Relaxed structures: I4/mmm Ba3In2O6(001) on Ibam Ba2ZnAs2(010)

5 cells of Ba3In2O6(001) on 2 of Ba2ZnAs2(010), with [120] along [101]; the film is strained by +3.8% and −1.3% in the plane and −0.7% along its normal. The learned potential PET-MAD placed the film on the substrate, for up to three pairs of terminations. DFT then relaxed up to 6 Å on each side of the interface, with the rest of the substrate held and the rest of the film rigid, and the same atoms of each slab alone.

The interface (32 As, 77 Ba, 30 In, 90 O and 16 Zn atoms), relaxed in r2SCAN+rVV10:
245
Lattice="6.543 6.8807 0 -6.543 6.8807 0 0 0 71.68" pbc="T T F"
Ba -0.002 5.43 7.666
Ba -3.271 8.343 7.669
Ba 3.272 8.343 7.669
Ba -0.002 12.31 7.666
As 0 2.061 8.117
As -3.276 4.833 8.117
As 3.267 4.833 8.117
As 0 8.942 8.117
Zn -1.635 3.45 9.564
Zn 1.639 3.448 9.563
Zn -1.635 10.33 9.564
Zn 1.639 10.329 9.563
As -3.271 8.931 10.949
As 3.272 8.931 10.949
As 0 4.838 10.95
As 0 11.719 10.95
Ba 0 1.338 11.406
Ba -3.273 5.554 11.407
Ba 3.27 5.554 11.407
Ba 0 8.219 11.406
Ba 0 4.784 14.352
Ba -3.272 8.978 14.352
Ba 3.272 8.978 14.352
Ba 0 11.664 14.352
As 0 1.385 14.775
As -3.272 5.495 14.775
As 3.271 5.495 14.775
As 0 8.266 14.775
Zn -4.907 6.881 16.221
Zn -1.636 6.881 16.221
Zn 1.636 6.881 16.221
Zn 4.907 6.881 16.221
As 0 5.495 17.666
As -3.272 8.266 17.666
As 3.272 8.266 17.666
As 0 12.376 17.666
Ba 0 2.097 18.089
Ba -3.271 4.784 18.089
Ba 3.272 4.784 18.089
Ba 0 8.978 18.089
Ba 0 5.537 21.07
Ba -3.272 8.224 21.07
Ba 3.272 8.224 21.07
Ba 0 12.418 21.07
As 0 2.055 21.493
As -3.272 4.826 21.493
As 3.272 4.826 21.493
As 0 8.936 21.493
Zn -1.636 3.44 22.939
Zn 1.636 3.44 22.939
Zn -1.636 10.321 22.939
Zn 1.636 10.321 22.939
As 0 4.826 24.384
As -3.271 8.936 24.384
As 3.271 8.936 24.384
As 0 11.706 24.384
Ba 0 1.343 24.808
Ba -3.271 5.537 24.808
Ba 3.271 5.537 24.808
Ba 0 8.224 24.808
Ba 0.092 11.642 27.748
Ba 0.045 4.76 27.834
Ba -3.191 8.964 27.768
Ba 3.333 8.986 27.831
As 0.043 1.359 28.19
As 3.332 5.441 28.192
As -3.17 5.536 28.191
As 0.123 8.276 28.206
Zn 4.947 6.809 29.598
Zn -4.837 6.906 29.588
Zn 1.738 6.797 29.694
Zn -1.479 6.955 29.677
As 0.112 12.318 30.983
As 0.056 5.551 31.146
As 3.39 8.137 31.124
As -3.225 8.289 31.069
Ba 3.479 4.585 31.53
Ba -0.08 1.833 31.639
Ba -3.205 5.073 31.605
Ba 0.343 9.033 31.582
O -2.328 10.931 34.042
O -0.471 1.116 34.128
O -3.31 5.758 34.089
O 1.107 9.146 34.068
O 0.573 4.725 34.395
Ba -0.827 7.156 34.386
Ba 0.411 11.962 34.396
Ba 1.903 2.305 34.582
Ba 2.996 6.417 34.551
Ba -1.987 3.475 34.691
In -3.443 6.213 36.136
O -2.701 8.303 36.141
In 1.618 9.114 36.096
In -2.077 10.459 36.075
In -0.77 0.828 36.185
O 3.685 8.387 36.297
In 0.555 4.866 36.439
O 5.073 5.719 36.415
O 1.129 6.996 36.504
O 2.421 11.056 36.533
O -5.33 6.992 36.584
O -0.181 2.822 36.736
O -1.475 5.561 36.653
O 2.548 4.17 36.782
O -0.253 9.821 36.822
Ba 1.82 2.141 38.439
Ba -2.177 3.541 38.436
Ba 3.13 6.314 38.401
Ba -0.842 7.689 38.378
Ba 0.484 11.823 38.396
O 2.444 4.237 40.117
O -1.481 5.614 40.117
O -5.407 6.99 40.117
O 3.753 8.366 40.117
O -0.173 9.742 40.117
O -0.17 2.861 40.225
O 5.065 5.613 40.225
O 1.139 6.989 40.225
O -2.787 8.365 40.225
O 2.448 11.117 40.225
In 0.482 4.926 40.554
In -3.444 6.302 40.554
In 5.716 7.678 40.554
In 1.79 9.054 40.554
In -2.136 10.43 40.554
Ba 1.789 2.174 42.288
Ba -2.137 3.55 42.288
Ba 3.098 6.303 42.288
Ba -0.828 7.679 42.288
Ba 0.48 11.807 42.288
O 0.481 4.925 42.629
O -3.444 6.301 42.629
O 5.716 7.678 42.629
O 1.79 9.054 42.629
O -2.136 10.43 42.629
O 1.79 2.172 44.819
O -2.136 3.548 44.819
O 3.098 6.3 44.819
O -0.828 7.677 44.819
O 0.481 11.805 44.819
Ba 0.481 4.926 45.16
Ba -3.445 6.302 45.16
Ba 5.715 7.678 45.16
Ba 1.789 9.054 45.16
Ba -2.137 10.431 45.16
In 1.789 2.173 46.894
In -2.136 3.549 46.894
In 3.098 6.301 46.894
In -0.828 7.677 46.894
In 0.481 11.806 46.894
O 2.447 4.236 47.224
O -1.479 5.612 47.224
O -5.404 6.988 47.224
O 3.756 8.364 47.224
O -0.17 9.74 47.224
O -0.173 2.862 47.331
O 5.061 5.614 47.331
O 1.136 6.99 47.331
O -2.79 8.366 47.331
O 2.444 11.118 47.331
Ba 0.482 4.925 49.072
Ba -3.444 6.301 49.072
Ba 5.716 7.678 49.072
Ba 1.791 9.054 49.072
Ba -2.135 10.43 49.072
O -0.173 2.861 50.812
O 5.061 5.614 50.812
O 1.136 6.99 50.812
O -2.79 8.366 50.812
O 2.444 11.118 50.812
O 2.448 4.237 50.92
O -1.478 5.613 50.92
O -5.404 6.989 50.92
O 3.756 8.365 50.92
O -0.17 9.741 50.92
In 1.79 2.173 51.25
In -2.135 3.549 51.25
In 3.099 6.302 51.25
In -0.827 7.678 51.25
In 0.482 11.806 51.25
Ba 0.48 4.926 52.983
Ba -3.445 6.303 52.983
Ba 5.715 7.679 52.983
Ba 1.789 9.055 52.983
Ba -2.137 10.431 52.983
O 1.79 2.173 53.325
O -2.136 3.549 53.325
O 3.099 6.301 53.325
O -0.827 7.677 53.325
O 0.481 11.806 53.325
O 0.481 4.924 55.514
O -3.445 6.3 55.514
O 5.715 7.677 55.514
O 1.79 9.053 55.514
O -2.136 10.429 55.514
Ba 1.789 2.174 55.856
Ba -2.137 3.55 55.856
Ba 3.098 6.302 55.856
Ba -0.828 7.678 55.856
Ba 0.481 11.807 55.856
In 0.481 4.925 57.589
In -3.445 6.301 57.589
In 5.715 7.677 57.589
In 1.79 9.053 57.589
In -2.136 10.43 57.589
O -0.17 2.86 57.919
O 5.064 5.612 57.919
O 1.139 6.988 57.919
O -2.787 8.364 57.919
O 2.447 11.116 57.919
O 2.444 4.238 58.027
O -1.482 5.614 58.027
O -5.407 6.99 58.027
O 3.753 8.366 58.027
O -0.173 9.742 58.027
Ba 1.79 2.173 59.773
Ba -2.136 3.549 59.773
Ba 3.099 6.302 59.773
Ba -0.827 7.678 59.773
Ba 0.481 11.806 59.773
O 2.445 4.237 61.493
O -1.481 5.613 61.493
O -5.406 6.989 61.493
O 3.754 8.365 61.493
O -0.172 9.741 61.493
O -0.172 2.864 61.649
O 5.062 5.616 61.649
O 1.136 6.992 61.649
O -2.789 8.369 61.649
O 2.445 11.121 61.649
In 0.484 4.929 61.961
In -3.442 6.305 61.961
In 5.718 7.681 61.961
In 1.793 9.057 61.961
In -2.133 10.433 61.961
Ba 1.791 2.174 63.683
Ba -2.135 3.55 63.683
Ba 3.1 6.303 63.683
Ba -0.826 7.679 63.683
Ba 0.483 11.807 63.683
O 0.483 4.933 64.012
O -3.442 6.309 64.012
O 5.718 7.685 64.012
O 1.792 9.061 64.012
O -2.134 10.437 64.012

The strained slab of I4/mmm Ba3In2O6(001) alone (45 Ba, 30 In and 90 O atoms), relaxed in r2SCAN+rVV10:
165
Lattice="6.543 6.8807 0 -6.543 6.8807 0 0 0 43.2" pbc="T T F"
O 0.512 4.744 6.678
O -3.4 6.135 6.678
O 5.744 7.505 6.683
O 1.835 8.889 6.679
O -2.083 10.268 6.681
Ba 1.776 2.342 7.001
Ba -2.15 3.72 6.993
Ba 3.091 6.476 6.997
Ba -0.842 7.85 6.997
Ba 0.464 11.971 6.999
In 0.491 4.96 8.717
In -3.433 6.337 8.718
In 5.726 7.713 8.723
In 1.802 9.09 8.72
In -2.124 10.466 8.722
O -0.163 2.869 9.036
O 5.072 5.623 9.039
O 1.144 6.998 9.027
O -2.78 8.377 9.03
O 2.453 11.128 9.033
O 2.447 4.231 9.177
O -1.477 5.609 9.182
O -5.403 6.986 9.178
O 3.755 8.359 9.185
O -0.168 9.736 9.183
Ba 1.801 2.175 10.908
Ba -2.125 3.552 10.907
Ba 3.108 6.303 10.908
Ba -0.816 7.679 10.907
Ba 0.493 11.809 10.908
O 2.454 4.236 12.645
O -1.472 5.612 12.645
O -5.398 6.988 12.645
O 3.762 8.364 12.645
O -0.164 9.741 12.645
O -0.16 2.859 12.753
O 5.074 5.612 12.753
O 1.148 6.988 12.753
O -2.778 8.364 12.753
O 2.457 11.116 12.753
In 0.491 4.924 13.082
In -3.435 6.3 13.082
In 5.725 7.676 13.082
In 1.799 9.053 13.082
In -2.126 10.429 13.082
Ba 1.798 2.173 14.816
Ba -2.127 3.549 14.816
Ba 3.107 6.301 14.816
Ba -0.819 7.677 14.816
Ba 0.49 11.806 14.816
O 0.491 4.924 15.157
O -3.435 6.3 15.157
O 5.725 7.676 15.157
O 1.799 9.052 15.157
O -2.126 10.428 15.157
O 1.799 2.171 17.347
O -2.127 3.547 17.347
O 3.107 6.299 17.347
O -0.818 7.675 17.347
O 0.49 11.804 17.347
Ba 0.49 4.925 17.688
Ba -3.436 6.301 17.688
Ba 5.724 7.677 17.688
Ba 1.798 9.053 17.688
Ba -2.127 10.429 17.688
In 1.799 2.171 19.422
In -2.127 3.547 19.422
In 3.107 6.3 19.422
In -0.818 7.676 19.422
In 0.49 11.804 19.422
O 2.456 4.234 19.752
O -1.469 5.61 19.752
O -5.395 6.987 19.752
O 3.765 8.363 19.752
O -0.161 9.739 19.752
O -0.164 2.86 19.859
O 5.071 5.612 19.859
O 1.145 6.989 19.859
O -2.781 8.365 19.859
O 2.454 11.117 19.859
Ba 0.491 4.924 21.599
Ba -3.435 6.3 21.599
Ba 5.726 7.676 21.599
Ba 1.8 9.052 21.599
Ba -2.126 10.428 21.599
O -0.164 2.86 23.34
O 5.071 5.612 23.34
O 1.145 6.988 23.34
O -2.781 8.364 23.34
O 2.454 11.117 23.34
O 2.457 4.235 23.448
O -1.469 5.612 23.448
O -5.395 6.988 23.448
O 3.765 8.364 23.448
O -0.16 9.74 23.448
In 1.799 2.172 23.777
In -2.126 3.548 23.777
In 3.108 6.3 23.777
In -0.818 7.676 23.777
In 0.491 11.805 23.777
Ba 0.49 4.925 25.511
Ba -3.436 6.301 25.511
Ba 5.724 7.677 25.511
Ba 1.798 9.053 25.511
Ba -2.127 10.43 25.511
O 1.799 2.171 25.852
O -2.127 3.548 25.852
O 3.108 6.3 25.852
O -0.818 7.676 25.852
O 0.491 11.805 25.852
O 0.49 4.923 28.042
O -3.436 6.299 28.042
O 5.724 7.675 28.042
O 1.799 9.051 28.042
O -2.127 10.427 28.042
Ba 1.798 2.172 28.384
Ba -2.127 3.548 28.384
Ba 3.107 6.301 28.384
Ba -0.819 7.677 28.384
Ba 0.49 11.805 28.384
In 0.49 4.924 30.117
In -3.436 6.3 30.117
In 5.724 7.676 30.117
In 1.799 9.052 30.117
In -2.127 10.428 30.117
O -0.161 2.858 30.447
O 5.074 5.611 30.447
O 1.148 6.987 30.447
O -2.778 8.363 30.447
O 2.456 11.115 30.447
O 2.454 4.236 30.554
O -1.472 5.612 30.554
O -5.398 6.989 30.554
O 3.762 8.365 30.554
O -0.164 9.741 30.554
Ba 1.799 2.172 32.301
Ba -2.127 3.548 32.301
Ba 3.108 6.3 32.301
Ba -0.818 7.676 32.301
Ba 0.491 11.805 32.301
O 2.454 4.235 34.021
O -1.471 5.612 34.021
O -5.397 6.988 34.021
O 3.763 8.364 34.021
O -0.163 9.74 34.021
O -0.163 2.863 34.177
O 5.071 5.615 34.177
O 1.146 6.991 34.177
O -2.78 8.367 34.177
O 2.454 11.12 34.177
In 0.493 4.927 34.488
In -3.432 6.303 34.488
In 5.728 7.68 34.488
In 1.802 9.056 34.488
In -2.124 10.432 34.488
Ba 1.8 2.173 36.211
Ba -2.126 3.549 36.211
Ba 3.109 6.301 36.211
Ba -0.817 7.678 36.211
Ba 0.492 11.806 36.211
O 0.492 4.931 36.54
O -3.433 6.307 36.54
O 5.727 7.683 36.54
O 1.801 9.06 36.54
O -2.125 10.436 36.54
